Relaxed structures from a DFT study of these cases:
- N on Si's site with added H near the interface of SiO2 on Si(001)
- N on Si's site near the interface of SiO2 on Si(001)

They can include metastable forms and reference structures, such as a clean host or a free molecule. Learned potentials proposed many of the starting structures, and made any amorphous part.

A periodic cell (H7O86Si166, net moment 1 μB), relaxed in HSE06:
259
Lattice="12.1738 0 0 0 12.1738 0 -0.3008 0.1299 29.8115" pbc="T T T"
O 0.954 8.33 0.02
O 5.966 6.071 0.118
Si 9.359 11.26 0.127
O 3.806 1.374 0.242
Si 2.449 8.952 0.41
O 10.423 10.112 0.503
Si 2.255 0.921 0.562
Si 4.477 5.554 0.641
Si 11.716 7.683 0.647
Si 7.117 10.568 0.644
Si 5.285 1.912 0.71
Si 7.45 6.618 0.683
Si 11.896 3.909 0.76
Si 9.55 3.292 0.92
O 9.858 0.324 1.019
Si 2.315 10.979 1.696
Si 3.502 7.341 1.823
Si 6.105 0.074 1.939
Si 7.189 8.587 1.937
Si 10.901 9.435 1.937
Si 1.107 2.433 1.968
Si 12.09 5.874 1.998
Si 4.811 3.735 2.069
Si 8.402 4.974 2.053
Si 9.648 1.4 2.235
Si 5.302 8.015 3.233
Si 0.51 10.414 3.178
Si 4.165 11.558 3.157
Si 2.912 3.143 3.322
Si 1.756 6.642 3.266
Si 9.025 9.081 3.328
Si 7.792 0.686 3.445
Si 6.626 4.286 3.414
Si 10.237 5.559 3.398
Si 11.573 1.778 3.459
Si 3.536 1.222 4.566
Si 5.96 6.188 4.624
Si 1.117 8.547 4.551
Si 4.738 9.801 4.635
Si 10.862 3.677 4.692
Si 2.353 4.919 4.726
Si 8.421 10.943 4.657
Si 12.113 12.104 4.73
Si 7.189 2.483 4.788
Si 9.638 7.344 4.769
Si 1.77 0.611 6.02
Si 5.319 1.836 6.024
Si 0.507 4.305 6.042
Si 4.187 5.532 6.04
Si 7.759 6.748 6.03
Si 11.514 7.971 6.024
Si 2.919 9.155 5.98
Si 6.582 10.365 6.012
Si 10.237 11.528 6.023
Si 9.05 3.072 6.072
Si 9.634 1.196 7.355
Si 1.13 2.461 7.365
Si 4.761 3.68 7.381
Si 8.38 4.916 7.37
Si 12.098 6.134 7.387
Si 3.561 7.355 7.383
Si 7.196 8.56 7.407
Si 10.872 9.755 7.421
Si 2.348 10.968 7.382
Si 5.972 12.192 7.375
Si 7.807 0.633 8.726
Si 11.457 1.802 8.674
Si 2.944 3.074 8.74
Si 10.206 5.567 8.673
Si 4.162 11.573 8.746
Si 6.587 4.274 8.754
Si 1.745 6.732 8.751
Si 5.387 7.94 8.769
Si 9.037 9.143 8.771
Si 0.523 10.403 8.76
Si 10.536 3.591 9.829
Si -0.09 0.063 10.121
Si 3.537 1.24 10.089
Si 7.175 2.442 10.103
Si 2.459 4.929 10.101
Si 6.02 6.106 10.131
Si 9.649 7.31 10.137
Si 1.134 8.561 10.091
Si 4.787 9.77 10.114
Si 8.428 10.998 10.093
H 11.817 3.927 10.825
Si 5.353 1.837 11.444
Si 11.498 7.928 11.45
Si 2.957 9.145 11.444
Si 10.25 11.625 11.45
Si 1.736 0.667 11.482
Si 8.973 3.076 11.46
Si 4.22 5.516 11.527
Si 7.838 6.687 11.506
Si 6.61 10.401 11.457
Si 0.914 4.379 11.723
Si 6 0.056 12.822
Si 9.693 1.304 12.81
Si 7.199 8.556 12.78
Si 10.843 9.769 12.758
Si 2.342 10.969 12.765
Si 4.819 3.642 12.851
Si 8.459 4.869 12.912
Si 0.007 6.164 12.87
Si 3.547 7.359 12.857
Si 1.268 2.454 12.971
Si 7.839 0.757 14.15
Si 9.003 9.203 14.105
Si 0.512 10.328 14.083
Si 4.152 11.563 14.13
Si 11.511 1.912 14.208
Si 10.375 5.504 14.181
Si 5.389 7.989 14.162
Si 3.109 3.009 14.34
Si 6.594 4.225 14.277
Si 1.773 6.737 14.292
Si 9.736 7.407 15.416
Si 8.389 11.074 15.417
Si -0.078 12.156 15.409
Si 5.991 6.169 15.48
Si 4.791 9.796 15.544
Si 10.946 3.714 15.639
Si 2.527 4.906 15.618
Si 1.077 8.582 15.584
Si 3.636 1.098 15.653
Si 7.165 2.391 15.748
Si 7.961 6.596 16.636
Si 10.297 11.443 16.707
Si 1.798 0.117 16.804
Si 2.858 9.384 16.834
Si 6.469 10.928 16.765
Si 8.906 3.559 16.878
Si 0.703 4.332 16.937
Si 11.261 8.469 16.878
Si 5.573 1.033 17.017
Si 4.331 5.585 17.019
O 8.312 5.069 17.104
O 10.736 9.96 17.239
O 2.363 10.852 17.343
O 0.397 5.784 17.603
H 4.822 4.364 17.723
H 10.05 0.154 17.875
O 7.865 7.622 17.898
O 1.253 0.788 18.182
O 1.072 3.367 18.2
O 3.105 8.44 18.163
O 6.914 10.152 18.153
O 9.234 3.114 18.42
O 11.337 7.845 18.383
Si 4.172 7.312 18.654
Si 11.705 6.352 18.838
Si 7.056 8.677 18.804
Si 1.594 2.097 19.045
O 10.372 5.471 18.991
O 5.567 8.077 18.964
Si 4.617 1.326 19.216
O 3.206 2.168 19.233
Si 9.674 4.15 19.594
O 4.332 12.01 19.825
O 3.738 6.725 20.127
O 5.626 2.117 20.206
O 0.408 6.345 20.172
O 7.861 8.825 20.192
O 0.791 1.977 20.445
O 8.41 4.635 20.444
O 10.767 3.408 20.483
H 2.134 11.008 20.612
O 6.085 5.724 20.804
O 10.592 0.873 21.138
O 7.998 1.454 21.092
H 2.41 7.958 21.08
O 8.732 11.142 21.14
Si 3.467 11.387 21.074
Si 11.541 2.195 21.178
Si 4.716 6.355 21.387
Si 6.554 2.021 21.524
Si 7.277 4.919 21.532
Si 8.129 9.695 21.527
Si 9.118 0.437 21.66
Si 0.537 6.96 21.655
O 1.714 8.057 21.734
O 4.208 10.095 21.701
O 6.733 3.512 22.117
O 11.324 7.666 22.058
O 3.358 0.349 22.223
O 5.06 7.694 22.209
O 4.009 5.233 22.302
O 6.723 9.809 22.3
O 9.189 9.021 22.519
O 0.788 5.696 22.63
Si 5.242 9.251 22.595
O 5.864 1.082 22.659
O 11.776 2.651 22.711
O 7.779 5.822 22.777
Si 4.338 1.141 23.225
O 3.897 2.687 23.177
O 9.969 4.563 23.209
Si 10.387 8.233 23.226
O 9.042 0.535 23.274
Si 3.877 4.237 23.57
Si 11.008 3.507 23.847
Si 8.958 5.64 23.869
O 9.74 7.028 24.098
Si 1.08 5.316 24.162
O 11.269 9.148 24.233
O 5.002 9.419 24.195
O 2.46 4.515 24.271
O 11.301 0.235 24.479
Si 9.855 0.935 24.601
O 4.239 0.465 24.7
O -0.08 4.327 24.717
O 5.042 4.526 24.661
O 10.114 2.519 24.754
O 1.144 6.67 25.021
O 1.695 11.996 24.978
O 4.797 7.055 25.158
O 8.399 5.107 25.278
Si 5.433 8.507 25.466
O 7.056 8.497 25.629
Si 0.221 12.15 25.623
Si 11.175 9.37 25.842
Si 3.082 12.28 25.775
O 9.064 0.452 25.901
Si 4.941 5.611 25.857
O 9.587 9.412 26.118
O -0.247 10.741 26.305
Si 1.123 7.372 26.471
O 2.259 8.521 26.507
O 0.314 1.302 26.589
O 11.869 8.127 26.631
Si 8.071 9.266 26.637
Si 7.749 5.07 26.749
O 6.278 5.729 26.74
O 3.302 11.007 26.737
O 2.904 1.391 26.751
O 3.679 5.218 26.764
O 7.465 10.757 26.824
O 4.808 8.985 26.884
O 7.457 3.554 27.202
Si 8.283 12.101 27.191
Si 3.313 9.482 27.262
Si 1.552 1.922 27.476
O 1.742 3.543 27.628
O 1.393 6.199 27.573
O 7.279 1.041 27.764
Si 2.478 4.996 27.808
O 8.718 5.881 27.766
O 8.16 8.474 28.04
Si 7.28 2.516 28.418
O 9.32 11.733 28.374
Si 8.726 7.152 28.801
O 3 9.387 28.848
O 1.267 1.215 28.905
H -0.181 4.271 29.162
H 6.031 10.487 29.212
O 5.885 2.59 29.253
O 3.158 5.163 29.269
O 10.25 7.422 29.341
O 8.543 2.813 29.372

A periodic cell (H7O86Si166, charge -1), relaxed in HSE06:
259
Lattice="12.1738 0 0 0 12.1738 0 -0.3008 0.1299 29.8115" pbc="T T T"
O 0.964 8.33 0.029
O 5.977 6.077 0.127
Si 9.365 11.261 0.137
O 3.818 1.381 0.245
Si 2.457 8.953 0.425
O 10.434 10.119 0.513
Si 2.268 0.924 0.574
Si 5.296 1.916 0.725
Si 4.488 5.558 0.655
Si 7.46 6.622 0.702
Si 11.723 7.685 0.661
Si 7.125 10.569 0.658
Si 11.907 3.912 0.775
Si 9.561 3.297 0.935
O 9.858 0.336 1.015
Si 2.327 10.982 1.706
Si 3.514 7.342 1.839
Si 10.912 9.44 1.95
Si 6.119 0.077 1.952
Si 1.118 2.434 1.98
Si 12.099 5.877 2.012
Si 7.202 8.592 1.956
Si 4.822 3.739 2.084
Si 8.413 4.977 2.069
Si 9.659 1.401 2.245
Si 0.521 10.419 3.186
Si 4.18 11.558 3.165
Si 2.922 3.143 3.337
Si 1.766 6.644 3.282
Si 5.318 8.013 3.256
Si 9.039 9.089 3.348
Si 6.638 4.287 3.432
Si 10.247 5.561 3.415
Si 7.805 0.69 3.461
Si 11.582 1.777 3.47
Si 3.55 1.216 4.572
Si 1.126 8.555 4.559
Si 4.75 9.804 4.649
Si 10.878 3.678 4.708
Si 2.355 4.916 4.744
Si 5.979 6.184 4.654
Si 8.441 10.955 4.683
Si -0.044 12.107 4.743
Si 7.204 2.485 4.811
Si 9.655 7.35 4.784
Si 1.788 0.614 6.027
Si 5.327 1.837 6.035
Si 11.533 7.97 6.035
Si 2.929 9.152 5.991
Si 6.594 10.371 6.027
Si 9.065 3.078 6.097
Si 0.513 4.302 6.07
Si 4.196 5.527 6.058
Si 7.788 6.742 6.061
Si 10.257 11.551 6.054
Si 9.651 1.213 7.4
Si 1.132 2.448 7.382
Si 4.764 3.671 7.402
Si 8.397 4.914 7.413
Si 12.091 6.129 7.409
Si 3.56 7.351 7.397
Si 7.203 8.562 7.421
Si 10.879 9.756 7.426
Si 2.355 10.966 7.387
Si 5.98 12.198 7.391
Si 7.808 0.656 8.745
Si 11.49 1.795 8.719
Si 10.221 5.575 8.722
Si 2.939 3.073 8.75
Si 6.591 4.266 8.769
Si 1.746 6.711 8.759
Si 5.388 7.936 8.776
Si 9.039 9.16 8.78
Si 0.533 10.385 8.766
Si 4.166 11.572 8.754
H 0.308 4.227 8.923
Si 11.17 3.789 9.898
Si 3.569 1.249 10.095
Si 7.273 2.482 10.138
Si 2.363 4.89 10.122
Si 5.998 6.095 10.139
Si 9.621 7.324 10.141
Si 1.13 8.54 10.091
Si 4.785 9.766 10.118
Si 8.433 11.014 10.099
Si -0.079 12.208 10.123
Si 5.408 1.854 11.434
Si 9.192 3.156 11.361
Si 2.949 9.136 11.442
Si 1.744 0.669 11.479
Si 0.608 4.282 11.532
Si 4.176 5.494 11.508
Si 7.82 6.673 11.517
Si 11.481 7.921 11.453
Si 6.612 10.4 11.459
Si 10.253 11.636 11.463
Si 6.002 0.059 12.819
Si 9.676 1.345 12.779
Si 4.816 3.641 12.841
Si -0.031 6.107 12.826
Si 3.538 7.343 12.845
Si 7.187 8.548 12.78
Si 10.83 9.766 12.757
Si 2.333 10.965 12.758
Si 1.196 2.478 12.919
Si 8.465 4.827 12.88
Si 7.844 0.761 14.137
Si 8.99 9.199 14.106
Si 0.5 10.325 14.077
Si 4.144 11.559 14.116
Si 11.486 1.895 14.202
Si 10.346 5.508 14.174
Si 1.742 6.707 14.247
Si 5.374 7.981 14.156
Si 3.067 3.01 14.288
Si 6.594 4.224 14.26
Si 9.717 7.401 15.419
Si 8.376 11.075 15.412
Si -0.102 12.149 15.408
Si 5.983 6.161 15.47
Si 4.776 9.79 15.531
Si 3.598 1.099 15.621
Si 10.925 3.711 15.624
Si 2.507 4.896 15.592
Si 1.058 8.554 15.552
Si 7.153 2.393 15.733
Si 7.944 6.592 16.636
Si 6.447 10.929 16.75
Si 10.282 11.428 16.707
Si 1.777 0.101 16.791
Si 2.838 9.364 16.808
Si 8.889 3.558 16.871
Si 0.686 4.318 16.915
Si 11.25 8.458 16.866
Si 5.544 1.038 16.987
Si 4.313 5.577 16.998
O 8.296 5.068 17.12
O 10.729 9.948 17.244
O 2.333 10.828 17.319
O 0.399 5.764 17.606
H 4.798 4.36 17.715
H 10.037 0.134 17.881
O 7.843 7.62 17.902
O 3.086 8.429 18.148
O 6.887 10.156 18.147
O 1.262 0.762 18.19
O 1.059 3.344 18.176
O 9.22 3.111 18.418
O 11.344 7.837 18.377
Si 4.155 7.303 18.636
Si 11.703 6.343 18.829
Si 7.032 8.68 18.794
Si 1.587 2.087 19.031
O 10.366 5.469 18.992
O 5.544 8.077 18.964
Si 4.608 1.326 19.194
O 3.197 2.171 19.238
Si 9.663 4.149 19.584
O 4.323 12.012 19.82
O 3.726 6.721 20.119
O 5.625 2.109 20.189
O 0.399 6.334 20.172
O 7.837 8.833 20.186
O 0.78 1.977 20.435
O 8.405 4.637 20.445
O 10.751 3.405 20.483
H 2.129 11.004 20.612
O 6.081 5.734 20.803
O 10.587 0.871 21.142
O 7.995 1.46 21.099
H 2.401 7.951 21.059
O 8.72 11.145 21.143
Si 3.461 11.392 21.068
Si 11.534 2.196 21.17
Si 4.706 6.361 21.377
Si 6.543 2.02 21.511
Si 7.269 4.919 21.527
Si 8.118 9.695 21.52
Si 0.533 6.957 21.647
Si 9.113 0.438 21.663
O 1.711 8.055 21.719
O 4.206 10.108 21.707
O 6.714 3.513 22.105
O 11.324 7.667 22.059
O 3.345 0.355 22.219
O 5.045 7.699 22.204
O 4.007 5.236 22.299
O 6.72 9.806 22.308
O 9.186 9.019 22.505
O 5.854 1.082 22.648
O 0.788 5.7 22.631
Si 5.234 9.254 22.595
O 11.774 2.653 22.703
O 7.77 5.813 22.782
Si 4.33 1.142 23.219
O 3.893 2.689 23.178
O 9.967 4.567 23.209
Si 10.38 8.235 23.221
O 9.042 0.53 23.279
Si 3.878 4.241 23.566
Si 11.008 3.509 23.841
Si 8.952 5.639 23.87
O 9.73 7.03 24.093
Si 1.081 5.319 24.161
O 11.26 9.15 24.231
O 4.998 9.418 24.197
O 2.461 4.519 24.27
O 11.305 0.24 24.483
Si 9.856 0.935 24.604
O 4.237 0.464 24.694
O 10.113 2.521 24.749
O -0.08 4.326 24.712
O 5.043 4.529 24.658
O 1.144 6.67 25.024
O 1.696 11.995 24.981
O 4.8 7.056 25.159
O 8.403 5.108 25.284
Si 5.432 8.509 25.469
O 7.055 8.503 25.634
Si 0.223 12.152 25.629
Si 11.172 9.369 25.842
Si 3.084 12.28 25.774
O 9.072 0.453 25.907
Si 4.944 5.612 25.857
O 9.586 9.411 26.121
O -0.248 10.74 26.303
Si 1.125 7.371 26.476
O 2.26 8.522 26.509
O 0.32 1.302 26.597
O 11.87 8.127 26.629
Si 8.071 9.269 26.646
O 2.909 1.392 26.749
O 6.281 5.73 26.738
O 3.304 11.006 26.736
Si 7.754 5.075 26.757
O 3.682 5.217 26.762
O 7.469 10.762 26.826
O 4.808 8.986 26.887
O 7.463 3.559 27.211
Si 8.292 12.103 27.201
Si 3.313 9.483 27.269
Si 1.562 1.921 27.485
O 1.753 3.543 27.633
O 1.398 6.198 27.575
O 7.292 1.049 27.77
Si 2.487 4.998 27.817
O 8.72 5.892 27.769
O 8.161 8.477 28.046
Si 7.292 2.523 28.432
O 9.327 11.727 28.378
Si 8.731 7.158 28.816
O 1.282 1.212 28.91
O 3.001 9.387 28.852
H -0.174 4.274 29.174
H 6.042 10.49 29.223
O 5.897 2.592 29.262
O 3.172 5.17 29.272
O 10.258 7.43 29.346
O 8.558 2.824 29.378

A periodic cell (H7O86Si166, net moment 1 μB), relaxed in HSE06:
259
Lattice="12.1738 0 0 0 12.1738 0 -0.3008 0.1299 29.8115" pbc="T T T"
O 0.967 8.33 0.03
O 5.979 6.078 0.128
Si 9.368 11.262 0.131
O 3.819 1.379 0.25
Si 2.461 8.953 0.417
O 10.431 10.114 0.507
Si 2.268 0.924 0.566
Si 4.489 5.558 0.647
Si 5.298 1.916 0.721
Si 7.464 6.623 0.693
Si 11.726 7.684 0.653
Si 7.127 10.57 0.65
Si 11.907 3.912 0.766
Si 9.562 3.295 0.927
O 9.865 0.325 1.026
Si 2.328 10.982 1.699
Si 3.517 7.341 1.835
Si 6.119 0.076 1.947
Si 7.204 8.593 1.95
Si 10.912 9.439 1.942
Si 1.117 2.435 1.973
Si 12.1 5.876 2.005
Si 4.821 3.74 2.08
Si 8.414 4.975 2.061
Si 9.659 1.401 2.241
Si 5.321 8.013 3.25
Si 0.522 10.419 3.178
Si 4.179 11.557 3.16
Si 2.92 3.145 3.331
Si 1.766 6.642 3.275
Si 9.04 9.093 3.342
Si 6.64 4.287 3.425
Si 10.248 5.561 3.406
Si 7.804 0.69 3.456
Si 11.583 1.781 3.465
Si 3.55 1.219 4.565
Si 5.983 6.183 4.648
Si 1.13 8.554 4.55
Si 4.751 9.802 4.643
Si 10.876 3.68 4.702
Si 2.357 4.917 4.74
Si 8.441 10.958 4.679
Si -0.045 12.108 4.734
Si 7.2 2.485 4.803
Si 9.652 7.35 4.773
Si 1.789 0.607 6.017
Si 5.325 1.836 6.03
Si 4.197 5.53 6.049
Si 11.527 7.982 6.02
Si 2.929 9.152 5.985
Si 6.593 10.369 6.02
Si 10.26 11.552 6.049
Si 9.063 3.076 6.084
Si 0.51 4.304 6.065
Si 7.791 6.745 6.057
Si 9.654 1.219 7.392
Si 1.134 2.438 7.37
Si 4.758 3.674 7.39
Si 8.398 4.907 7.403
Si 12.081 6.146 7.393
Si 3.557 7.348 7.391
Si 7.198 8.561 7.416
Si 10.879 9.758 7.423
Si 2.357 10.965 7.384
Si 5.979 12.195 7.383
Si 7.814 0.64 8.733
Si 11.491 1.801 8.724
Si 2.939 3.075 8.748
Si 10.221 5.568 8.724
Si 6.584 4.274 8.757
Si 1.74 6.713 8.758
Si 5.383 7.938 8.771
Si 9.038 9.154 8.771
Si 0.534 10.385 8.759
Si 4.168 11.572 8.751
H 0.085 4.241 9.057
Si 11.021 3.727 10.016
Si 3.568 1.248 10.091
Si 7.245 2.469 10.105
Si 2.375 4.896 10.131
Si 5.991 6.097 10.133
Si 9.626 7.324 10.144
Si 1.127 8.543 10.092
Si 4.785 9.767 10.117
Si 8.435 11.005 10.099
Si -0.069 12.208 10.123
Si 5.402 1.852 11.441
Si 9.084 3.119 11.443
Si 2.95 9.137 11.441
Si 1.752 0.663 11.482
Si 0.603 4.277 11.527
Si 4.181 5.499 11.518
Si 7.813 6.684 11.509
Si 11.483 7.926 11.454
Si 6.611 10.4 11.457
Si 10.26 11.624 11.454
Si 6.003 0.056 12.82
Si 9.698 1.311 12.803
Si 4.814 3.641 12.844
Si -0.032 6.112 12.822
Si 3.536 7.348 12.849
Si 7.187 8.554 12.782
Si 10.834 9.766 12.763
Si 2.336 10.962 12.762
Si 1.202 2.472 12.915
Si 8.457 4.868 12.906
Si 7.838 0.762 14.143
Si 8.991 9.201 14.107
Si 0.504 10.324 14.081
Si 4.146 11.558 14.119
Si 11.501 1.9 14.214
Si 10.358 5.512 14.185
Si 1.745 6.703 14.25
Si 5.375 7.983 14.157
Si 3.067 3.013 14.293
Si 6.587 4.223 14.269
Si 9.72 7.407 15.422
Si 8.38 11.076 15.416
Si -0.096 12.147 15.413
Si 5.984 6.166 15.475
Si 4.778 9.79 15.534
Si 3.601 1.098 15.622
Si 10.929 3.713 15.633
Si 2.51 4.896 15.599
Si 1.058 8.551 15.554
Si 7.155 2.393 15.741
Si 7.947 6.595 16.639
Si 10.285 11.432 16.713
Si 1.783 0.101 16.797
Si 2.841 9.359 16.81
Si 6.449 10.931 16.753
Si 8.892 3.559 16.879
Si 0.691 4.321 16.925
Si 11.253 8.459 16.872
Si 5.544 1.04 16.993
Si 4.317 5.576 17.003
O 8.298 5.069 17.109
O 10.733 9.951 17.24
O 2.336 10.825 17.313
O 0.404 5.77 17.606
H 4.804 4.35 17.702
H 10.039 0.14 17.884
O 7.85 7.626 17.898
O 3.086 8.422 18.144
O 6.895 10.158 18.143
O 1.267 0.763 18.191
O 1.061 3.342 18.177
O 9.222 3.112 18.42
O 11.343 7.836 18.377
Si 4.159 7.303 18.642
Si 11.707 6.343 18.836
Si 7.037 8.683 18.797
Si 1.591 2.087 19.039
O 10.371 5.464 18.983
O 5.548 8.081 18.95
Si 4.61 1.327 19.205
O 3.202 2.175 19.233
Si 9.669 4.148 19.591
O 4.322 12.012 19.816
O 3.733 6.72 20.12
O 5.631 2.11 20.189
O 0.404 6.337 20.174
O 7.84 8.834 20.186
O 0.786 1.976 20.439
O 8.409 4.641 20.444
O 10.761 3.404 20.479
H 2.13 11.009 20.61
O 6.085 5.734 20.801
O 10.591 0.87 21.14
O 8.001 1.46 21.095
H 2.406 7.955 21.072
O 8.724 11.145 21.139
Si 3.462 11.391 21.07
Si 11.538 2.194 21.176
Si 4.712 6.359 21.383
Si 6.551 2.021 21.514
Si 7.273 4.921 21.529
Si 8.122 9.697 21.524
Si 9.116 0.438 21.662
Si 0.535 6.957 21.654
O 1.712 8.055 21.728
O 4.208 10.105 21.703
O 6.721 3.514 22.105
O 11.325 7.665 22.058
O 3.351 0.357 22.217
O 5.05 7.7 22.203
O 4.01 5.235 22.301
O 6.721 9.81 22.306
O 9.188 9.019 22.505
O 5.859 1.081 22.647
O 0.79 5.697 22.632
Si 5.237 9.255 22.596
O 11.776 2.653 22.707
O 7.774 5.816 22.781
Si 4.336 1.143 23.22
O 3.9 2.69 23.176
O 9.971 4.568 23.208
Si 10.384 8.235 23.222
O 9.043 0.532 23.276
Si 3.881 4.24 23.569
Si 11.01 3.51 23.845
Si 8.957 5.64 23.869
O 9.734 7.032 24.095
Si 1.083 5.317 24.163
O 11.264 9.15 24.23
O 5 9.42 24.196
O 2.464 4.517 24.272
O 11.305 0.24 24.482
Si 9.856 0.937 24.602
O 4.24 0.464 24.694
O 10.113 2.522 24.75
O -0.077 4.326 24.716
O 5.046 4.528 24.66
O 1.148 6.669 25.024
O 1.698 11.997 24.979
O 4.804 7.057 25.159
O 8.406 5.108 25.282
Si 5.436 8.51 25.467
O 7.058 8.504 25.632
Si 0.225 12.153 25.626
Si 11.177 9.371 25.84
Si 3.087 12.281 25.773
O 9.068 0.455 25.904
Si 4.948 5.613 25.857
O 9.59 9.414 26.121
O -0.244 10.741 26.302
Si 1.127 7.372 26.474
O 2.262 8.523 26.51
O 0.321 1.303 26.594
O 11.872 8.128 26.629
Si 8.075 9.269 26.642
O 2.912 1.393 26.748
O 6.284 5.73 26.74
O 3.305 11.008 26.737
Si 7.756 5.073 26.753
O 3.687 5.22 26.765
O 7.471 10.76 26.831
O 4.811 8.988 26.886
O 7.466 3.557 27.209
Si 8.291 12.104 27.197
Si 3.317 9.484 27.264
Si 1.562 1.924 27.478
O 1.753 3.545 27.633
O 1.4 6.2 27.577
O 7.287 1.045 27.772
Si 2.487 5 27.812
O 8.724 5.886 27.769
O 8.166 8.477 28.044
Si 7.291 2.52 28.426
O 9.329 11.737 28.378
Si 8.735 7.156 28.806
O 1.282 1.216 28.908
O 3.007 9.388 28.852
H -0.171 4.275 29.167
H 6.037 10.488 29.221
O 5.899 2.595 29.264
O 3.171 5.169 29.273
O 10.26 7.426 29.345
O 8.557 2.816 29.377
